Relaxed structures from a DFT study of these cases:
- isopropoxodimethylaluminium adsorbed on a full inhibitor layer of (dimethylamino)trimethylsilane (bound by SiMe3(NMe2) → SiC5H14N* + ½ H2; 2.0 per nm²) on bare W(110)
- the reaction AlMe2(OiPr) → AlMe(OiPr)* + Me* (AlMe2(OiPr) = isopropoxodimethylaluminium) at a full inhibitor layer of (dimethylamino)trimethylsilane (bound by SiMe3(NMe2) → SiC5H14N* + ½ H2; 2.0 per nm²) on bare W(110)
- the reaction AlMe2(OiPr) → AlC4H10O* + CH3* (AlMe2(OiPr) = isopropoxodimethylaluminium) at a full inhibitor layer of (dimethylamino)trimethylsilane (bound by SiMe3(NMe2) → SiC5H14N* + ½ H2; 2.0 per nm²) on bare W(110)
- the reaction [C5H14NSi]* + AlMe2(OiPr) → Me* + [C5H14NSi]AlMe(OiPr)* (AlMe2(OiPr) = isopropoxodimethylaluminium) at a full inhibitor layer of (dimethylamino)trimethylsilane (bound by SiMe3(NMe2) → SiC5H14N* + ½ H2; 2.0 per nm²) on bare W(110)
- isopropoxodimethylaluminium adsorbed on a full inhibitor layer of (dimethylamino)trimethylsilane (bound by SiMe3(NMe2) → SiC5H14N* + ½ H2; 2.0 per nm²), less one molecule per cell, on bare W(110)
- the reaction AlMe2(OiPr) → AlC4H10O* + CH3* (AlMe2(OiPr) = isopropoxodimethylaluminium) at a full inhibitor layer of (dimethylamino)trimethylsilane (bound by SiMe3(NMe2) → SiC5H14N* + ½ H2; 2.0 per nm²), less one molecule per cell, on bare W(110)

They can include metastable forms and reference structures, such as a clean host or a free molecule. Learned potentials proposed many of the starting structures, and made any amorphous part.

A slab (AlC15H41N2OSi2W84), relaxed in r2SCAN+rVV10 with the first 42 atoms held:
146
Lattice="12.9382 0 0 -5.9863 11.47 0 0 0 25" pbc="T T F"
W 3.862 0.273 6
W 11.586 0.819 6
W 6.373 1.365 6
W 1.159 1.912 6
W 8.883 2.458 6
W 3.669 3.004 6
W -1.545 3.55 6
W 6.179 4.096 6
W 0.965 4.643 6
W 8.69 5.189 6
W 3.476 5.735 6
W -1.738 6.281 6
W 5.986 6.827 6
W 0.772 7.374 6
W 8.497 7.92 6
W 3.283 8.466 6
W -1.931 9.012 6
W 5.793 9.558 6
W 0.579 10.104 6
W -4.635 10.651 6
W 3.09 11.197 6
W 0 0 8.235
W 7.724 0.546 8.235
W 2.51 1.092 8.235
W 10.235 1.639 8.235
W 5.021 2.185 8.235
W -0.193 2.731 8.235
W 7.531 3.277 8.235
W 2.317 3.823 8.235
W 10.042 4.37 8.235
W 4.828 4.916 8.235
W -0.386 5.462 8.235
W 7.338 6.008 8.235
W 2.124 6.554 8.235
W -3.09 7.101 8.235
W 4.635 7.647 8.235
W -0.579 8.193 8.235
W 7.145 8.739 8.235
W 1.931 9.285 8.235
W -3.283 9.832 8.235
W 4.441 10.378 8.235
W -0.772 10.924 8.235
W 3.871 0.264 10.472
W 11.573 0.825 10.465
W 6.37 1.371 10.46
W 1.169 1.903 10.485
W 8.878 2.459 10.475
W 3.662 2.995 10.484
W -1.549 3.57 10.452
W 6.185 4.115 10.469
W 0.96 4.631 10.482
W 8.683 5.191 10.484
W 3.468 5.72 10.467
W -1.745 6.28 10.467
W 5.984 6.836 10.468
W 0.773 7.372 10.491
W 8.491 7.913 10.478
W 3.283 8.468 10.483
W -1.929 9.016 10.464
W 5.809 9.555 10.453
W 0.585 10.101 10.489
W -4.626 10.661 10.471
W 3.071 11.178 10.471
W 10.24 1.636 12.607
W 5.104 2.164 12.588
W 4.822 4.904 12.612
W 2.137 6.508 12.628
W -3.099 7.101 12.618
W 4.595 7.653 12.598
W -0.592 8.181 12.625
W 7.135 8.785 12.611
W -3.295 9.848 12.626
W 4.454 10.362 12.617
W -0.756 10.914 12.623
W 0.038 0.024 12.677
W 7.767 0.493 12.664
W 2.513 1.076 12.715
W -0.292 2.782 12.657
W 7.553 3.259 12.664
W 2.389 3.808 12.681
W 9.951 4.4 12.684
W -0.384 5.449 12.687
W 7.298 6.066 12.734
W 1.881 9.217 12.815
C 9.421 0.259 14.305
H 4.248 10.903 14.51
O 2.37 2.33 14.612
C 8.949 3.8 14.634
C -0.275 3.974 14.642
H -0.44 5.128 14.636
H 7.916 3.314 14.716
H 9.963 1.119 14.783
Al 0.66 1.57 14.816
H 4.35 2.506 15.096
N 7.212 6.125 15.131
H 9.557 3.053 15.165
H 5.114 5.887 15.161
H -2.65 7.211 15.156
N 1.911 9.308 15.193
H -1.134 3.679 15.257
H 0.618 3.974 15.283
H 6.241 7.994 15.291
H 8.009 8.092 15.287
H 5.948 0.483 15.433
H 6.019 4.382 15.397
H 2.664 7.35 15.424
H 3.903 8.61 15.442
H -0.197 9.565 15.383
H 0.373 7.893 15.489
C 3.399 2.415 15.648
C 6 5.445 15.641
C 7.158 7.513 15.65
Si 2.299 11.038 15.636
Si 8.703 5.279 15.731
H 3.13 4.544 15.789
C 2.896 8.36 15.778
C 0.595 8.926 15.773
H 3.525 0.276 15.851
C -2.862 6.52 15.982
C 6.771 0.526 16.145
H 7.058 1.579 16.238
H -1.931 5.98 16.179
C 3.413 1.158 16.488
C 3.171 3.675 16.453
H 11.854 1.428 16.637
C 0.008 1.347 16.66
H 5.906 5.572 16.727
H 7.15 7.522 16.75
H -3.09 7.126 16.866
H 2.853 8.378 16.874
H 0.62 8.994 16.871
H 2.234 3.615 17.013
H 4.334 10.561 17.047
H 6.434 0.179 17.128
H 0.241 0.357 17.063
H 2.498 1.063 17.073
H 4.255 1.196 17.179
H 3.986 3.814 17.168
C 3.348 11.006 17.197
H 0.372 2.093 17.373
H 9.49 0.571 17.519
H 7.603 3.855 17.497
C 8.354 4.647 17.474
H 9.282 4.228 17.878
H 2.857 10.484 18.022
H 8.036 5.437 18.16

A slab (AlC15H41N2OSi2W84), relaxed in r2SCAN+rVV10 with the first 42 atoms held:
146
Lattice="12.9382 0 0 -5.9863 11.47 0 0 0 25" pbc="T T F"
W 3.862 0.273 6
W 11.586 0.819 6
W 6.373 1.365 6
W 1.159 1.912 6
W 8.883 2.458 6
W 3.669 3.004 6
W -1.545 3.55 6
W 6.179 4.096 6
W 0.965 4.643 6
W 8.69 5.189 6
W 3.476 5.735 6
W -1.738 6.281 6
W 5.986 6.827 6
W 0.772 7.374 6
W 8.497 7.92 6
W 3.283 8.466 6
W -1.931 9.012 6
W 5.793 9.558 6
W 0.579 10.104 6
W -4.635 10.651 6
W 3.09 11.197 6
W 0 0 8.235
W 7.724 0.546 8.235
W 2.51 1.092 8.235
W 10.235 1.639 8.235
W 5.021 2.185 8.235
W -0.193 2.731 8.235
W 7.531 3.277 8.235
W 2.317 3.823 8.235
W 10.042 4.37 8.235
W 4.828 4.916 8.235
W -0.386 5.462 8.235
W 7.338 6.008 8.235
W 2.124 6.554 8.235
W -3.09 7.101 8.235
W 4.635 7.647 8.235
W -0.579 8.193 8.235
W 7.145 8.739 8.235
W 1.931 9.285 8.235
W -3.283 9.832 8.235
W 4.441 10.378 8.235
W -0.772 10.924 8.235
W 3.87 0.265 10.472
W 11.574 0.825 10.465
W 6.37 1.372 10.46
W 1.168 1.903 10.486
W 8.878 2.459 10.475
W 3.662 2.995 10.484
W -1.549 3.57 10.452
W 6.186 4.115 10.469
W 0.96 4.631 10.483
W 8.683 5.19 10.485
W 3.468 5.72 10.467
W -1.745 6.28 10.468
W 5.985 6.835 10.469
W 0.773 7.372 10.492
W 8.492 7.913 10.478
W 3.283 8.468 10.484
W -1.929 9.016 10.464
W 5.809 9.556 10.452
W 0.585 10.101 10.489
W -4.627 10.661 10.472
W 3.071 11.179 10.472
W 10.24 1.636 12.608
W 5.104 2.166 12.588
W 4.823 4.903 12.613
W 2.137 6.508 12.628
W -3.098 7.101 12.619
W 4.597 7.652 12.599
W -0.59 8.182 12.625
W 7.136 8.785 12.612
W -3.296 9.849 12.627
W 4.454 10.362 12.618
W -0.758 10.914 12.623
W 0.037 0.023 12.677
W 7.767 0.494 12.665
W 2.511 1.076 12.715
W -0.293 2.781 12.658
W 7.553 3.259 12.664
W 2.39 3.808 12.683
W 9.952 4.4 12.684
W -0.383 5.449 12.688
W 7.298 6.065 12.736
W 1.882 9.218 12.816
C 9.427 0.258 14.307
H 4.256 10.901 14.509
O 2.373 2.332 14.61
C 8.951 3.803 14.633
C -0.273 3.971 14.644
H -0.43 5.127 14.637
H 7.916 3.323 14.717
H 9.972 1.118 14.783
Al 0.662 1.573 14.816
H 4.353 2.509 15.092
N 7.212 6.124 15.132
H -2.682 7.246 15.147
H 9.556 3.054 15.166
H 5.116 5.879 15.169
N 1.915 9.31 15.194
H -1.134 3.681 15.258
H 0.618 3.968 15.288
H 6.228 7.985 15.297
H 7.995 8.097 15.286
H 5.961 0.484 15.447
H 6.025 4.375 15.397
H 2.654 7.347 15.428
H 3.902 8.598 15.436
H -0.192 9.578 15.386
H 0.368 7.903 15.487
C 3.403 2.416 15.646
C 6.004 5.438 15.646
Si 2.311 11.037 15.641
Si 8.708 5.286 15.727
C 7.15 7.511 15.651
H 3.533 0.276 15.846
H 3.133 4.544 15.792
C 2.895 8.356 15.778
C 0.597 8.935 15.775
C -2.866 6.538 15.967
H -1.923 6.011 16.136
C 6.787 0.528 16.155
H 7.076 1.581 16.243
C 3.421 1.158 16.484
C 3.174 3.674 16.454
H 11.862 1.41 16.641
C 0.017 1.337 16.66
H 5.914 5.56 16.733
H 7.146 7.521 16.751
H -3.085 7.128 16.863
H 2.857 8.378 16.873
H 0.623 9 16.872
H 2.238 3.611 17.014
H 6.455 0.184 17.14
H 0.259 0.346 17.055
H 2.509 1.062 17.072
H 4.344 10.546 17.052
H 4.266 1.197 17.172
H 3.989 3.81 17.169
C 3.361 10.997 17.202
H 0.378 2.081 17.376
H 9.508 0.561 17.525
H 7.628 3.858 17.501
C 8.373 4.656 17.473
H 9.305 4.246 17.874
H 2.865 10.477 18.025
H 8.051 5.445 18.159
